Relaxed structures: ZrGe2O6

Films of ZrGe2O6 were cut with (10-10), (11-20) or (10-11) faces. Each has the bulk's composition, and bare surfaces. Indices refer to the conventional cell of the ordered crystal (P-31m). The in-plane lattice was held at the bulk's, and all atoms relaxed.

ZrGe2O6 (P-31m), relaxed in r2SCAN+rVV10:
{"group": "P-31m", "cell": {"a": 4.864, "c": 4.564}, "sites": [["Ge", "2d", "1/3", "2/3", 0.5], ["O", "6k", 0, 0.353, 0.2729], ["Zr", "1a", 0, 0, 0]]}

The (10-10) surface of ZrGe2O6 (P-31m), 12.7 Å film, relaxed in HSE06:
27
Lattice="4.8607 0 0 0 4.5695 0 0 0 24.4234" pbc="T T F"
O 1.298 1.169 6.426
O 3.562 3.4 6.426
Ge 0 2.285 6.804
Zr 2.43 0 7.807
O 4.056 1.265 8.051
O 0.805 3.304 8.051
O 1.561 1.244 9.46
Ge 0 2.285 9.486
O 3.299 3.325 9.46
O 3.997 1.249 10.748
O 0.864 3.32 10.748
Ge 2.43 2.285 10.789
Zr 0 0 12.212
O 1.706 1.258 12.212
O 3.155 3.312 12.212
Ge 2.43 2.285 13.634
O 3.997 1.249 13.675
O 0.864 3.32 13.675
Ge 0 2.285 14.937
O 1.561 1.244 14.963
O 3.299 3.325 14.963
O 4.056 1.265 16.372
O 0.805 3.304 16.372
Zr 2.43 0 16.616
Ge 0 2.285 17.619
O 1.298 1.169 17.997
O 3.562 3.4 17.997

The (10-10) surface of ZrGe2O6 (P-31m), 12.7 Å film, relaxed in PBEsol:
27
Lattice="4.8795 0 0 0 4.5704 0 0 0 24.4234" pbc="T T F"
O 1.314 1.164 6.413
O 3.565 3.406 6.413
Ge 0 2.285 6.787
Zr 2.44 0 7.793
O 4.073 1.254 8.042
O 0.806 3.316 8.042
O 1.572 1.231 9.445
O 3.307 3.339 9.445
Ge 0 2.285 9.476
O 4.013 1.239 10.746
O 0.866 3.331 10.746
Ge 2.44 2.285 10.783
Zr 0 0 12.212
O 1.709 1.248 12.212
O 3.171 3.322 12.212
Ge 2.44 2.285 13.641
O 4.013 1.239 13.678
O 0.866 3.331 13.678
Ge 0 2.285 14.947
O 1.572 1.231 14.978
O 3.307 3.339 14.978
O 4.073 1.254 16.381
O 0.806 3.316 16.381
Zr 2.44 0 16.63
Ge 0 2.285 17.636
O 1.314 1.164 18.011
O 3.565 3.406 18.011

The (10-10) surface of ZrGe2O6 (P-31m), 12.7 Å film, relaxed in r2SCAN:
27
Lattice="4.8707 0 0 0 4.5793 0 0 0 24.4234" pbc="T T F"
O 1.304 1.174 6.415
O 3.566 3.406 6.415
Ge 0 2.29 6.791
Zr 2.435 0 7.802
O 4.07 1.267 8.046
O 0.801 3.313 8.046
O 1.566 1.242 9.457
Ge 0 2.29 9.479
O 3.305 3.337 9.457
O 4.004 1.251 10.743
O 0.867 3.328 10.743
Ge 2.435 2.29 10.787
Zr 0 0 12.212
O 1.712 1.258 12.212
O 3.158 3.321 12.212
Ge 2.435 2.29 13.637
O 4.004 1.251 13.68
O 0.867 3.328 13.68
Ge 0 2.29 14.944
O 1.566 1.242 14.967
O 3.305 3.337 14.967
O 4.07 1.267 16.377
O 0.801 3.313 16.377
Zr 2.435 0 16.621
Ge 0 2.29 17.632
O 1.304 1.174 18.009
O 3.566 3.406 18.009

The (10-10) surface of ZrGe2O6 (P-31m), 12.7 Å film, relaxed in r2SCAN+rVV10:
27
Lattice="4.8645 0 0 0 4.5641 0 0 0 24.4234" pbc="T T F"
O 1.305 1.169 6.419
O 3.559 3.395 6.419
Ge 0 2.282 6.794
Zr 2.432 0 7.81
O 4.067 1.26 8.053
O 0.797 3.304 8.053
O 1.565 1.234 9.46
Ge 0 2.282 9.481
O 3.299 3.33 9.46
O 3.999 1.245 10.744
O 0.866 3.319 10.744
Ge 2.432 2.282 10.788
Zr 0 0 12.212
O 1.711 1.251 12.212
O 3.153 3.313 12.212
Ge 2.432 2.282 13.635
O 3.999 1.245 13.679
O 0.866 3.319 13.679
Ge 0 2.282 14.942
O 1.565 1.234 14.964
O 3.299 3.33 14.964
O 4.067 1.26 16.371
O 0.797 3.304 16.371
Zr 2.432 0 16.613
Ge 0 2.282 17.629
O 1.305 1.169 18.004
O 3.559 3.395 18.004

The (11-20) surface of ZrGe2O6 (P-31m), 9.8 Å film, relaxed in HSE06:
36
Lattice="4.5695 0 0 0 8.419 0 0 0 22.0351" pbc="T T F"
O 1.603 0 6.429
O 1.145 2.708 6.579
O 1.145 5.711 6.579
Ge 2.095 1.416 7.397
Zr 0.206 4.209 7.412
Ge 2.095 7.003 7.397
O 3.338 0 8.113
O 3.257 2.683 8.127
O 3.257 5.736 8.127
O 1.215 1.464 9
O 1.215 6.955 9
O 1.266 4.209 9.105
Zr 4.48 0 9.782
Ge 2.338 2.793 9.784
Ge 2.338 5.626 9.784
O 3.354 4.209 10.436
O 3.301 1.481 10.678
O 3.301 6.938 10.678
O 1.269 2.728 11.357
O 1.269 5.691 11.357
O 1.216 0 11.599
Ge 2.232 1.416 12.251
Zr 0.09 4.209 12.253
Ge 2.232 7.003 12.251
O 3.304 0 12.93
O 3.355 2.746 13.035
O 3.355 5.673 13.035
O 1.313 1.527 13.908
O 1.232 4.209 13.922
O 1.313 6.892 13.908
Zr 4.363 0 14.623
Ge 2.475 2.793 14.638
Ge 2.475 5.626 14.638
O 3.424 1.501 15.456
O 3.424 6.918 15.456
O 2.966 4.209 15.606

The (11-20) surface of ZrGe2O6 (P-31m), 9.8 Å film, relaxed in PBEsol:
36
Lattice="4.5704 0 0 0 8.4515 0 0 0 22.0351" pbc="T T F"
O 1.576 0 6.401
O 1.149 2.725 6.567
O 1.149 5.726 6.567
Ge 2.097 1.418 7.382
Zr 0.2 4.226 7.405
Ge 2.097 7.033 7.382
O 3.346 0 8.093
O 3.275 2.695 8.121
O 3.275 5.756 8.121
O 1.208 1.466 8.999
O 1.208 6.986 8.999
O 1.258 4.226 9.096
Zr 4.487 0 9.78
Ge 2.343 2.803 9.78
Ge 2.343 5.648 9.78
O 3.37 4.226 10.44
O 3.313 1.481 10.68
O 3.313 6.97 10.68
O 1.258 2.745 11.355
O 1.258 5.707 11.355
O 1.201 0 11.595
Ge 2.228 1.423 12.255
Zr 0.084 4.226 12.255
Ge 2.228 7.029 12.255
O 3.312 0 12.939
O 3.362 2.76 13.036
O 3.362 5.692 13.036
O 1.295 1.53 13.914
O 1.224 4.226 13.942
O 1.295 6.921 13.914
Zr 4.37 0 14.63
Ge 2.473 2.808 14.653
Ge 2.473 5.644 14.653
O 3.422 1.501 15.468
O 3.422 6.951 15.468
O 2.995 4.226 15.634

The (11-20) surface of ZrGe2O6 (P-31m), 9.8 Å film, relaxed in r2SCAN:
36
Lattice="4.5793 0 0 0 8.4362 0 0 0 22.0351" pbc="T T F"
O 1.578 0 6.428
O 1.157 2.713 6.571
O 1.157 5.724 6.571
Ge 2.102 1.417 7.39
Zr 0.202 4.218 7.405
Ge 2.102 7.02 7.39
O 3.347 0 8.095
O 3.271 2.688 8.129
O 3.271 5.749 8.129
O 1.218 1.469 8.998
O 1.218 6.968 8.998
O 1.266 4.218 9.104
Zr 4.494 0 9.782
Ge 2.343 2.799 9.783
Ge 2.343 5.637 9.783
O 3.364 4.218 10.437
O 3.311 1.485 10.679
O 3.311 6.951 10.679
O 1.269 2.733 11.356
O 1.269 5.703 11.356
O 1.216 0 11.598
Ge 2.236 1.419 12.252
Zr 0.085 4.218 12.254
Ge 2.236 7.017 12.252
O 3.313 0 12.931
O 3.361 2.75 13.037
O 3.361 5.687 13.037
O 1.308 1.531 13.906
O 1.232 4.218 13.941
O 1.308 6.906 13.906
Zr 4.377 0 14.631
Ge 2.477 2.801 14.645
Ge 2.477 5.635 14.645
O 3.422 1.505 15.464
O 3.422 6.931 15.464
O 3.002 4.218 15.607

The (11-20) surface of ZrGe2O6 (P-31m), 9.8 Å film, relaxed in r2SCAN+rVV10:
36
Lattice="4.5641 0 0 0 8.4256 0 0 0 22.0351" pbc="T T F"
O 1.563 0 6.432
O 1.158 2.711 6.572
O 1.158 5.715 6.572
Ge 2.098 1.414 7.391
Zr 0.198 4.213 7.407
Ge 2.098 7.012 7.391
O 3.34 0 8.09
O 3.267 2.685 8.135
O 3.267 5.741 8.135
O 1.214 1.467 9
O 1.214 6.959 9
O 1.26 4.213 9.107
Zr 4.483 0 9.785
Ge 2.336 2.795 9.784
Ge 2.336 5.63 9.784
O 3.356 4.213 10.441
O 3.303 1.483 10.681
O 3.303 6.942 10.681
O 1.261 2.73 11.354
O 1.261 5.696 11.354
O 1.208 0 11.594
Ge 2.228 1.417 12.251
Zr 0.081 4.213 12.25
Ge 2.228 7.008 12.251
O 3.304 0 12.928
O 3.35 2.746 13.035
O 3.35 5.68 13.035
O 1.297 1.528 13.9
O 1.224 4.213 13.945
O 1.297 6.898 13.9
Zr 4.366 0 14.628
Ge 2.466 2.799 14.644
Ge 2.466 5.626 14.644
O 3.406 1.502 15.463
O 3.406 6.924 15.463
O 3.001 4.213 15.603

The (10-11) surface of ZrGe2O6 (P-31m), 12.4 Å film, relaxed in HSE06:
36
Lattice="6.6713 0.0045 0 -1.7738 4.5255 0 0 0 24.6461" pbc="T T F"
O 6.121 0.844 6.542
O 1.643 2.339 6.85
Ge -0.106 2.401 7.277
O 4.562 2.683 7.333
Zr 3.033 1.334 7.75
O -0.152 4.173 7.668
Ge 4.595 4.38 8.032
O 2.772 4.442 8.513
O -0.028 1.614 8.923
O 2.7 1.97 9.615
O 4.759 3.66 9.835
Ge 2.911 3.768 10.232
O 1.035 3.941 10.517
Zr -0.462 2.458 10.77
O 4.75 0.94 11.016
Ge 2.898 1.125 11.305
O 1.043 1.175 11.621
O 3.094 2.9 11.896
O -0.844 3.203 12.75
O 2.981 0.402 13.025
Ge 1.126 0.452 13.341
O 5.945 0.642 13.631
Zr 2.712 3.645 13.876
O 1.214 2.162 14.13
Ge -0.661 2.335 14.414
O 4.162 2.447 14.811
O -0.45 4.133 15.031
O 2.278 4.489 15.723
O -0.522 1.661 16.133
Ge 4.326 1.727 16.614
Zr 0.991 0.243 16.896
O 2.402 1.93 16.978
O 4.36 3.424 17.313
Ge 2.356 3.702 17.369
O 0.607 3.763 17.796
O 4.574 0.738 18.104

The (10-11) surface of ZrGe2O6 (P-31m), 12.4 Å film, relaxed in PBEsol:
36
Lattice="6.6856 0 0 -1.7806 4.543 0 0 0 24.6461" pbc="T T F"
O 6.144 0.845 6.515
O 1.666 2.355 6.843
Ge -0.095 2.419 7.266
O 4.589 2.695 7.313
Zr 3.059 1.339 7.739
O -0.127 4.206 7.664
Ge 4.619 4.404 8.024
O 2.778 4.461 8.496
O -0.015 1.625 8.927
O 2.709 1.974 9.6
O 4.783 3.673 9.835
Ge 2.921 3.783 10.226
O 1.033 3.951 10.507
Zr -0.461 2.472 10.768
O 4.772 0.946 11.019
Ge 2.907 1.127 11.304
O 1.038 1.179 11.611
O 3.105 2.912 11.902
O -0.854 3.211 12.745
O 2.993 0.401 13.036
Ge 1.124 0.453 13.342
O 5.945 0.634 13.627
Zr 2.712 3.651 13.878
O 1.217 2.172 14.139
Ge -0.671 2.34 14.42
O 4.153 2.45 14.811
O -0.458 4.149 15.046
O 2.266 4.498 15.719
O -0.527 1.662 16.15
Ge 4.317 1.719 16.622
Zr 0.973 0.241 16.907
O 2.377 1.917 16.983
O 4.347 3.428 17.333
Ge 2.346 3.704 17.38
O 0.585 3.768 17.803
O 4.573 0.735 18.131

The (10-11) surface of ZrGe2O6 (P-31m), 12.4 Å film, relaxed in r2SCAN:
36
Lattice="6.6853 0.0046 0 -1.7774 4.5348 0 0 0 24.6461" pbc="T T F"
O 6.132 0.845 6.53
O 1.641 2.357 6.84
Ge -0.112 2.411 7.267
O 4.578 2.697 7.321
Zr 3.041 1.337 7.734
O -0.149 4.188 7.672
Ge 4.608 4.397 8.029
O 2.777 4.451 8.505
O -0.026 1.619 8.917
O 2.703 1.973 9.607
O 4.769 3.671 9.833
Ge 2.915 3.774 10.226
O 1.037 3.948 10.51
Zr -0.466 2.463 10.77
O 4.759 0.938 11.017
Ge 2.903 1.126 11.301
O 1.045 1.174 11.618
O 3.103 2.904 11.892
O -0.849 3.211 12.754
O 2.987 0.406 13.028
Ge 1.129 0.455 13.345
O 5.958 0.647 13.629
Zr 2.721 3.652 13.876
O 1.218 2.167 14.136
Ge -0.661 2.341 14.42
O 4.172 2.449 14.813
O -0.448 4.143 15.039
O 2.281 4.496 15.729
O -0.523 1.664 16.141
Ge 4.333 1.723 16.617
Zr 0.991 0.244 16.912
O 2.403 1.927 16.974
O 4.362 3.423 17.325
Ge 2.366 3.704 17.379
O 0.613 3.759 17.806
O 4.585 0.74 18.116

The (10-11) surface of ZrGe2O6 (P-31m), 12.4 Å film, relaxed in r2SCAN+rVV10:
36
Lattice="6.6704 0.0021 0 -1.7752 4.529 0 0 0 24.6461" pbc="T T F"
O 6.124 0.844 6.539
O 1.646 2.363 6.845
Ge -0.105 2.414 7.275
O 4.578 2.697 7.33
Zr 3.043 1.335 7.739
O -0.139 4.19 7.688
Ge 4.604 4.395 8.04
O 2.773 4.447 8.512
O -0.018 1.62 8.924
O 2.7 1.969 9.61
O 4.763 3.668 9.84
Ge 2.911 3.769 10.23
O 1.035 3.942 10.512
Zr -0.463 2.461 10.775
O 4.753 0.936 11.023
Ge 2.898 1.123 11.302
O 1.041 1.172 11.617
O 3.099 2.899 11.894
O -0.851 3.206 12.752
O 2.982 0.405 13.029
Ge 1.125 0.453 13.344
O 5.94 0.642 13.624
Zr 2.711 3.644 13.871
O 1.213 2.164 14.134
Ge -0.664 2.337 14.416
O 4.155 2.44 14.806
O -0.453 4.136 15.036
O 2.265 4.486 15.722
O -0.526 1.658 16.135
Ge 4.314 1.712 16.606
Zr 0.979 0.242 16.907
O 2.386 1.916 16.958
O 4.339 3.411 17.316
Ge 2.352 3.692 17.371
O 0.601 3.743 17.801
O 4.569 0.735 18.107
